Relaxed structures: F-43m InP(100) on Cmce LaOS(201)

6 cells of InP(100) on 2 of LaOS(201), with [010] along [010]; the film is strained by +0.7% and +0.4% in the plane and −0.7% along its normal. The learned potential PET-MAD placed the film on the substrate, for up to three pairs of terminations. DFT then relaxed up to 6 Å on each side of the interface, with the rest of the substrate held and the rest of the film rigid, and the same atoms of each slab alone.

The interface (48 In, 36 La, 36 O, 48 P and 36 S atoms), relaxed in r2SCAN+rVV10:
204
Lattice="5.9275 0 0 0 17.7275 0 0 0 56" pbc="T T F"
S 4.667 0.843 6.672
S 1.704 9.707 6.672
O 1.775 4.88 6.768
O 4.739 13.743 6.768
La 0.291 3.347 7.169
La 3.255 12.211 7.169
S 0.141 0.544 8.196
S 3.104 9.408 8.196
La 2.875 5.381 8.554
La 5.839 14.245 8.554
O 4.566 3.624 8.792
O 1.602 12.488 8.792
O 1.632 3.463 9.056
O 4.596 12.326 9.056
La 3.195 1.593 9.222
La 0.231 10.457 9.222
S 0.786 7.49 9.434
S 3.75 16.353 9.434
S 5.17 6.521 10.507
S 2.207 15.385 10.507
La 0.094 3.405 10.833
La 3.058 12.268 10.833
O 1.579 1.47 11.064
O 4.543 10.333 11.064
O 4.525 1.612 11.152
O 1.561 10.475 11.152
La 2.972 8.54 11.419
La 0.008 17.403 11.419
S 2.227 5.52 11.636
S 5.191 14.384 11.636
S 3.703 4.492 12.745
S 0.739 13.356 12.745
La 2.964 1.43 12.98
La 0 10.293 12.98
O 1.45 8.43 13.296
O 4.413 8.43 13.296
O 1.45 17.293 13.296
O 4.413 17.293 13.296
La 0 6.566 13.612
La 2.964 15.429 13.612
S 0.739 3.503 13.846
S 3.703 12.367 13.846
S 5.188 2.513 14.948
S 2.224 11.377 14.948
La 2.964 8.315 15.183
La 0 17.178 15.183
O 1.514 6.451 15.499
O 4.478 6.451 15.499
O 1.514 15.315 15.499
O 4.478 15.315 15.499
La 2.964 4.587 15.815
La 0 13.451 15.815
S 2.224 1.524 16.05
S 5.188 10.388 16.05
S 3.703 0.535 17.152
S 0.739 9.399 17.152
La 0 6.336 17.386
La 2.964 15.2 17.386
O 1.45 4.472 17.702
O 4.413 4.472 17.702
O 1.45 13.336 17.702
O 4.413 13.336 17.702
La 0 2.608 18.018
La 2.964 11.472 18.018
S 3.703 8.409 18.253
S 0.739 17.273 18.253
S 2.224 7.42 19.355
S 5.188 16.284 19.355
La 2.964 4.357 19.589
La 0 13.221 19.589
O 1.514 2.494 19.905
O 4.478 2.494 19.905
O 1.514 11.357 19.905
O 4.478 11.357 19.905
La 2.964 0.629 20.222
La 0 9.493 20.222
S 5.188 6.431 20.456
S 2.224 15.295 20.456
S 0.712 5.433 21.603
S 3.662 14.298 21.611
La 0.038 2.376 21.772
La 2.964 11.24 21.828
O 1.452 0.486 22.024
O 4.399 0.522 22.129
O 1.445 9.305 22.148
O 4.43 9.338 22.155
La 5.865 16.384 22.43
La 2.971 7.465 22.467
S 3.789 4.43 22.65
S 0.692 13.335 22.689
S 2.224 3.487 23.665
S 5.079 12.389 23.776
La 2.899 0.494 23.94
La 0.013 9.24 24
O 1.437 16.407 24.222
O 4.521 7.271 24.324
O 1.489 7.25 24.468
O 4.366 16.265 24.517
La 5.832 5.333 24.652
La 2.807 14.436 24.655
S 2.1 11.348 24.774
S 5.793 1.919 24.859
S 3.494 10.094 25.677
O 4.136 5.064 26.131
La 3.049 7.04 26.178
La 0.118 16.635 26.18
S 1.395 1.613 26.279
O 1.632 14.952 26.495
In 3.064 3.719 27.432
P 1.331 5.393 28.247
In 3.018 10.04 28.174
In 2.661 15.513 28.262
P 4.558 2.023 28.432
P 4.599 14.058 28.439
P 1.16 11.531 28.545
P 4.593 8.187 28.559
P 1.208 17.349 28.885
In 5.854 3.791 29.835
In 2.911 6.703 29.962
In 2.936 1.036 30.13
In 0.049 9.807 30.111
In 2.906 12.732 30.055
In 5.766 15.611 30.171
P 4.419 5.268 31.442
P 1.365 2.454 31.519
P 1.473 8.218 31.493
P 4.379 11.231 31.521
P 1.428 14.176 31.556
P 4.333 17.164 31.567
In 5.862 0.89 32.978
In 2.898 3.845 32.978
In 5.862 6.799 32.978
In 2.898 9.754 32.978
In 5.862 12.708 32.978
In 2.898 15.663 32.978
P 4.38 2.367 34.44
P 1.416 5.322 34.44
P 4.38 8.276 34.44
P 1.416 11.231 34.44
P 4.38 14.186 34.44
P 1.416 17.14 34.44
In 2.898 0.89 35.901
In 5.862 3.845 35.901
In 2.898 6.799 35.901
In 5.862 9.754 35.901
In 2.898 12.708 35.901
In 5.862 15.663 35.901
P 1.416 2.367 37.363
P 4.38 5.322 37.363
P 1.416 8.276 37.363
P 4.38 11.231 37.363
P 1.416 14.186 37.363
P 4.38 17.14 37.363
In 5.862 0.89 38.825
In 2.898 3.845 38.825
In 5.862 6.799 38.825
In 2.898 9.754 38.825
In 5.862 12.708 38.825
In 2.898 15.663 38.825
P 4.38 2.367 40.286
P 1.416 5.322 40.286
P 4.38 8.276 40.286
P 1.416 11.231 40.286
P 4.38 14.186 40.286
P 1.416 17.14 40.286
In 2.898 0.89 41.748
In 5.862 3.845 41.748
In 2.898 6.799 41.748
In 5.862 9.754 41.748
In 2.898 12.708 41.748
In 5.862 15.663 41.748
P 1.416 2.367 43.21
P 4.38 5.322 43.21
P 1.416 8.276 43.21
P 4.38 11.231 43.21
P 1.416 14.186 43.21
P 4.38 17.14 43.21
In 5.862 0.89 44.672
In 2.898 3.845 44.672
In 5.862 6.799 44.672
In 2.898 9.754 44.672
In 5.862 12.708 44.672
In 2.898 15.663 44.672
P 4.384 2.36 46.128
P 1.411 5.327 46.124
P 4.384 8.269 46.128
P 1.411 11.236 46.124
P 4.384 14.178 46.128
P 1.411 17.145 46.124
In 2.896 0.887 47.607
In 5.865 3.844 47.602
In 2.896 6.796 47.607
In 5.865 9.753 47.602
In 2.896 12.705 47.607
In 5.865 15.662 47.602
P 1.621 2.574 49.148
P 4.178 5.112 49.149
P 1.621 8.483 49.148
P 4.178 11.021 49.149
P 1.621 14.392 49.148
P 4.178 16.93 49.149
In 5.853 0.898 49.343
In 5.853 6.807 49.343
In 5.853 12.716 49.343

The strained slab of F-43m InP(100) alone (48 In and 48 P atoms), relaxed in r2SCAN+rVV10:
96
Lattice="5.9275 0 0 0 17.7275 0 0 0 34.56" pbc="T T F"
In 2.878 3.846 6.694
In 2.878 9.756 6.697
In 2.88 15.666 6.694
P 4.56 2.166 6.94
P 1.195 5.525 6.941
P 4.56 8.076 6.943
P 1.196 11.436 6.944
P 4.561 13.986 6.941
P 1.197 17.345 6.941
In 2.879 0.892 8.497
In 5.841 3.846 8.493
In 2.877 6.8 8.497
In 5.842 9.756 8.495
In 2.88 12.712 8.498
In 5.843 15.666 8.494
P 1.398 2.372 9.974
P 4.358 5.321 9.974
P 1.398 8.281 9.974
P 4.358 11.23 9.975
P 1.398 14.19 9.974
P 4.358 17.139 9.974
In 5.842 0.891 11.434
In 2.878 3.846 11.434
In 5.842 6.801 11.434
In 2.878 9.755 11.434
In 5.842 12.71 11.434
In 2.878 15.665 11.434
P 4.36 2.369 12.896
P 1.396 5.323 12.896
P 4.36 8.278 12.896
P 1.396 11.233 12.896
P 4.36 14.187 12.896
P 1.396 17.142 12.896
In 2.878 0.891 14.358
In 5.842 3.846 14.358
In 2.878 6.801 14.358
In 5.842 9.755 14.358
In 2.878 12.71 14.358
In 5.842 15.665 14.358
P 1.396 2.369 15.819
P 4.36 5.323 15.819
P 1.396 8.278 15.819
P 4.36 11.233 15.819
P 1.396 14.187 15.819
P 4.36 17.142 15.819
In 5.842 0.891 17.281
In 2.878 3.846 17.281
In 5.842 6.801 17.281
In 2.878 9.755 17.281
In 5.842 12.71 17.281
In 2.878 15.665 17.281
P 4.36 2.369 18.743
P 1.396 5.323 18.743
P 4.36 8.278 18.743
P 1.396 11.233 18.743
P 4.36 14.187 18.743
P 1.396 17.142 18.743
In 2.878 0.891 20.204
In 5.842 3.846 20.204
In 2.878 6.801 20.204
In 5.842 9.755 20.204
In 2.878 12.71 20.204
In 5.842 15.665 20.204
P 1.396 2.369 21.666
P 4.36 5.323 21.666
P 1.396 8.278 21.666
P 4.36 11.233 21.666
P 1.396 14.187 21.666
P 4.36 17.142 21.666
In 5.842 0.891 23.128
In 2.878 3.846 23.128
In 5.842 6.801 23.128
In 2.878 9.755 23.128
In 5.842 12.71 23.128
In 2.878 15.665 23.128
P 4.364 2.361 24.584
P 1.392 5.328 24.58
P 4.364 8.271 24.584
P 1.392 11.238 24.58
P 4.364 14.18 24.584
P 1.392 17.147 24.58
In 2.876 0.888 26.063
In 5.845 3.845 26.058
In 2.876 6.797 26.063
In 5.845 9.755 26.058
In 2.876 12.707 26.063
In 5.845 15.664 26.058
P 1.602 2.576 27.605
P 4.158 5.114 27.605
P 1.602 8.485 27.605
P 4.158 11.023 27.605
P 1.602 14.394 27.605
P 4.158 16.932 27.605
In 5.834 0.899 27.799
In 5.834 6.808 27.799
In 5.834 12.718 27.799

The interface (48 In, 36 La, 36 O, 48 P and 36 S atoms), relaxed in r2SCAN+rVV10:
204
Lattice="5.9275 0 0 0 17.7275 0 0 0 57.6" pbc="T T F"
S 4.667 0.843 6.779
S 1.704 9.707 6.779
O 1.775 4.88 6.875
O 4.739 13.743 6.875
La 0.291 3.347 7.276
La 3.255 12.211 7.276
S 0.141 0.544 8.303
S 3.104 9.408 8.303
La 2.875 5.381 8.661
La 5.839 14.245 8.661
O 4.566 3.624 8.899
O 1.602 12.488 8.899
O 1.632 3.463 9.163
O 4.596 12.326 9.163
La 3.195 1.593 9.329
La 0.231 10.457 9.329
S 0.786 7.49 9.541
S 3.75 16.353 9.541
S 5.17 6.521 10.614
S 2.207 15.385 10.614
La 0.094 3.405 10.94
La 3.058 12.268 10.94
O 1.579 1.47 11.171
O 4.543 10.333 11.171
O 4.525 1.612 11.259
O 1.561 10.475 11.259
La 2.972 8.54 11.527
La 0.008 17.403 11.527
S 2.227 5.52 11.743
S 5.191 14.384 11.743
S 3.703 4.492 12.852
S 0.739 13.356 12.852
La 2.964 1.43 13.087
La 0 10.293 13.087
O 1.45 8.43 13.403
O 4.413 8.43 13.403
O 1.45 17.293 13.403
O 4.413 17.293 13.403
La 0 6.566 13.719
La 2.964 15.429 13.719
S 0.739 3.503 13.954
S 3.703 12.367 13.954
S 5.188 2.513 15.056
S 2.224 11.377 15.056
La 2.964 8.315 15.29
La 0 17.178 15.29
O 1.514 6.451 15.606
O 4.478 6.451 15.606
O 1.514 15.315 15.606
O 4.478 15.315 15.606
La 2.964 4.587 15.922
La 0 13.451 15.922
S 2.224 1.524 16.157
S 5.188 10.388 16.157
S 3.703 0.535 17.259
S 0.739 9.399 17.259
La 0 6.336 17.493
La 2.964 15.2 17.493
O 1.45 4.472 17.809
O 4.413 4.472 17.809
O 1.45 13.336 17.809
O 4.413 13.336 17.809
La 0 2.608 18.126
La 2.964 11.472 18.126
S 3.703 8.409 18.36
S 0.739 17.273 18.36
S 2.224 7.42 19.462
S 5.188 16.284 19.462
La 2.964 4.357 19.697
La 0 13.221 19.697
O 1.514 2.494 20.013
O 4.478 2.494 20.013
O 1.514 11.357 20.013
O 4.478 11.357 20.013
La 2.964 0.629 20.329
La 0 9.493 20.329
S 5.188 6.431 20.563
S 2.224 15.295 20.563
S 3.643 14.252 21.697
S 0.702 5.452 21.755
La 0.019 2.385 21.897
La 2.987 11.248 21.88
O 1.437 0.493 22.181
O 1.46 9.305 22.228
O 4.448 9.358 22.228
O 4.384 0.553 22.286
La 5.865 16.336 22.47
La 3.014 7.469 22.583
S 0.742 13.279 22.77
S 3.76 4.371 22.96
S 5.084 12.387 23.817
S 2.137 3.359 23.851
La 2.91 0.38 24.105
La 0.056 9.329 24.052
O 4.438 16.117 24.336
O 1.472 16.224 24.269
O 4.575 7.454 24.399
O 1.607 7.435 24.625
S 2.252 11.387 24.76
La 2.781 14.391 24.806
La 0.119 5.601 25.002
S 5.701 1.542 25.334
S 3.679 10.538 26.033
La 0.016 16.335 26.164
La 3.254 7.582 26.365
O 1.11 14.389 26.598
P 2.73 4.499 26.884
O 5.108 6.336 26.889
P 3.098 16.579 27.152
S 0.129 1.364 27.389
P 2.53 10.358 27.791
In 0.789 8.338 28.529
In 1.872 14.883 28.521
In 1.573 3.198 28.582
In 4.24 5.465 28.671
In 4.281 0.11 28.898
In 4.224 11.432 29.228
P 2.978 7.393 29.979
P 0.097 16.268 30.014
P 2.881 1.666 30.224
P 0.025 4.432 30.185
P 3.018 13.401 30.214
P 0.18 10.261 30.261
In 1.48 0.026 31.605
In 1.553 5.994 31.575
In 4.399 8.808 31.596
In 4.553 14.893 31.618
In 4.482 3.012 31.671
In 1.508 11.881 31.676
P 0.026 1.52 33.089
P 2.99 4.475 33.089
P 0.026 7.429 33.089
P 2.99 10.384 33.089
P 0.026 13.338 33.089
P 2.99 16.293 33.089
In 4.471 0.043 34.551
In 1.508 2.997 34.551
In 4.471 5.952 34.551
In 1.508 8.906 34.551
In 4.471 11.861 34.551
In 1.508 14.816 34.551
P 2.99 1.52 36.013
P 0.026 4.475 36.013
P 2.99 7.429 36.013
P 0.026 10.384 36.013
P 2.99 13.338 36.013
P 0.026 16.293 36.013
In 1.508 0.043 37.474
In 4.471 2.997 37.474
In 1.508 5.952 37.474
In 4.471 8.906 37.474
In 1.508 11.861 37.474
In 4.471 14.816 37.474
P 0.026 1.52 38.936
P 2.99 4.475 38.936
P 0.026 7.429 38.936
P 2.99 10.384 38.936
P 0.026 13.338 38.936
P 2.99 16.293 38.936
In 4.471 0.043 40.398
In 1.508 2.997 40.398
In 4.471 5.952 40.398
In 1.508 8.906 40.398
In 4.471 11.861 40.398
In 1.508 14.816 40.398
P 2.99 1.52 41.86
P 0.026 4.475 41.86
P 2.99 7.429 41.86
P 0.026 10.384 41.86
P 2.99 13.338 41.86
P 0.026 16.293 41.86
In 1.508 0.043 43.321
In 4.471 2.997 43.321
In 1.508 5.952 43.321
In 4.471 8.906 43.321
In 1.508 11.861 43.321
In 4.471 14.816 43.321
P 0.026 1.52 44.783
P 2.99 4.475 44.783
P 0.026 7.429 44.783
P 2.99 10.384 44.783
P 0.026 13.338 44.783
P 2.99 16.293 44.783
In 4.456 0.024 46.244
In 1.526 3.014 46.24
In 4.456 5.933 46.244
In 1.526 8.923 46.24
In 4.456 11.843 46.244
In 1.526 14.832 46.24
P 2.992 1.524 47.729
P 0.027 4.469 47.727
P 2.992 7.433 47.729
P 0.027 10.379 47.727
P 2.992 13.342 47.729
P 0.027 16.288 47.727
In 1.171 0.383 49.112
In 4.822 2.649 49.125
In 1.171 6.293 49.112
In 4.822 8.559 49.125
In 1.171 12.202 49.112
In 4.822 14.468 49.125
P 0.006 1.476 50.943
P 0.006 7.386 50.943
P 0.006 13.295 50.943

The strained slab of F-43m InP(100) alone (48 In and 48 P atoms), relaxed in r2SCAN+rVV10:
96
Lattice="5.9275 0 0 0 17.7275 0 0 0 38.4" pbc="T T F"
P 2.904 15.98 7.201
P 2.68 5.156 7.441
P 1.194 9.839 8.423
In 1.199 7.157 8.511
In 4.578 5.982 8.98
In 1.642 14.971 9.004
In 3.964 17.211 9.003
In 1.893 3.489 9.106
In 3.408 10.858 9.351
P 5.802 10.181 10.187
P 2.869 1.398 10.311
P 2.75 13.101 10.406
P 5.783 16.093 10.434
P 5.81 4.21 10.453
P 2.882 7.126 10.538
In 4.359 2.753 11.904
In 1.37 5.691 11.932
In 4.366 8.618 11.875
In 1.28 11.626 11.893
In 4.325 14.533 11.883
In 1.385 17.607 11.861
P 5.815 1.278 13.36
P 2.851 4.232 13.36
P 5.815 7.187 13.36
P 2.851 10.142 13.36
P 5.815 13.096 13.36
P 2.851 16.051 13.36
In 1.369 2.755 14.822
In 4.333 5.71 14.822
In 1.369 8.664 14.822
In 4.333 11.619 14.822
In 1.369 14.573 14.822
In 4.333 17.528 14.822
P 2.851 1.278 16.283
P 5.815 4.232 16.283
P 2.851 7.187 16.283
P 5.815 10.142 16.283
P 2.851 13.096 16.283
P 5.815 16.051 16.283
In 4.333 2.755 17.745
In 1.369 5.71 17.745
In 4.333 8.664 17.745
In 1.369 11.619 17.745
In 4.333 14.573 17.745
In 1.369 17.528 17.745
P 5.815 1.278 19.207
P 2.851 4.232 19.207
P 5.815 7.187 19.207
P 2.851 10.142 19.207
P 5.815 13.096 19.207
P 2.851 16.051 19.207
In 1.369 2.755 20.668
In 4.333 5.71 20.668
In 1.369 8.664 20.668
In 4.333 11.619 20.668
In 1.369 14.573 20.668
In 4.333 17.528 20.668
P 2.851 1.278 22.13
P 5.815 4.232 22.13
P 2.851 7.187 22.13
P 5.815 10.142 22.13
P 2.851 13.096 22.13
P 5.815 16.051 22.13
In 4.333 2.755 23.592
In 1.369 5.71 23.592
In 4.333 8.664 23.592
In 1.369 11.619 23.592
In 4.333 14.573 23.592
In 1.369 17.528 23.592
P 5.815 1.278 25.053
P 2.851 4.232 25.053
P 5.815 7.187 25.053
P 2.851 10.142 25.053
P 5.815 13.096 25.053
P 2.851 16.051 25.053
In 1.387 2.772 26.511
In 4.317 5.691 26.515
In 1.387 8.681 26.511
In 4.317 11.6 26.515
In 1.387 14.59 26.511
In 4.317 17.509 26.515
P 2.853 1.281 27.999
P 5.816 4.227 27.997
P 2.853 7.191 27.999
P 5.816 10.136 27.997
P 2.853 13.1 27.999
P 5.816 16.046 27.997
In 1.033 0.141 29.383
In 4.684 2.407 29.396
In 1.033 6.05 29.383
In 4.684 8.316 29.396
In 1.033 11.96 29.383
In 4.684 14.226 29.396
P 5.795 1.234 31.214
P 5.795 7.144 31.214
P 5.795 13.053 31.214
